Computed properties of Ag6SO6 (R-3)

This crystal was derived from Ag6TeO6 (R-3; itself a constructed crystal) by replacing Te by S.

Method
We optimised the atoms and lattice with plane-wave r2SCAN in VASP, keeping the symmetry. We then ran G0W0@r2SCAN (VASP) and the hybrid r2SCAN0 (VASP) on the result. For comparison we relaxed it with PBEsol (VASP).

Computing times, on virtual CPUs of a shared AMD EPYC server
Method | k-points | One run
r2SCAN (VASP) | 6×6×6 | 4.3 min on 4 CPUs
PBEsol (VASP) | 6×6×6 | 3.3 min on 2 CPUs
r2SCAN0 (VASP) | 3×3×3 | 8.5 min on 16 CPUs
HSE06 (VASP) | 4×4×4 | 44 min on 16 CPUs
G0W0@r2SCAN (VASP) | 3×3×3 | 89 min on 16 CPUs
evGW0@PBEsol (VASP) | 2×2×2 | 17 min on 16 CPUs
One run is the wall time to compute the 13-atom cell from scratch, at fixed geometry with those k-points, plus any analysis of its bands, orbitals and charges, which differs between methods. Semilocal runs correct the energies, forces and stresses of r2SCAN0 (VASP) for a coarse k-mesh, and a single run's time leaves them out.

The G0W0@r2SCAN k-mesh misses a band edge, which was reached by a step of 0.11 eV along the r2SCAN bands. The r2SCAN0 k-mesh misses a band edge, which was reached by a step of 0.11 eV along the r2SCAN bands. The formation energy's elemental references include the S8 molecule. r2SCAN0 is a global hybrid on r2SCAN. r2SCAN0 typically makes a semiconductor's gap 0.7 eV too wide.

Structure
{"space_group": "R-3 (No. 148, hexagonal axes)", "abc_angstrom": [9.41, 9.41, 6.705], "angles": [90, 90, 120], "sites": [["O", "18f", 0.0967, 0.1684, 0.1498], ["Ag", "18f", 0.1527, 0.4034, 0.0197], ["S", "3a", 0, 0, 0]]}

Ag has 3 O at 2.18 to 2.50 Å; S has 6 O at 1.70 Å.

Properties
Property | Method and value
Band gap (eV) | r2SCAN gives 0.27, G0W0@r2SCAN gives 0.96, PBEsol gives 0.15, r2SCAN0 gives 1.88
Formation energy (eV/atom) | r2SCAN gives −0.355, PBEsol gives −0.296
Volume per atom (Å³) | r2SCAN gives 13.18, PBEsol gives 12.86

The self-consistent evGW0@PBEsol in the program VASP gives a band gap of 0.88 eV. The machine-learned potential SevenNet-0 has no result, as it relaxes the crystal to another structure.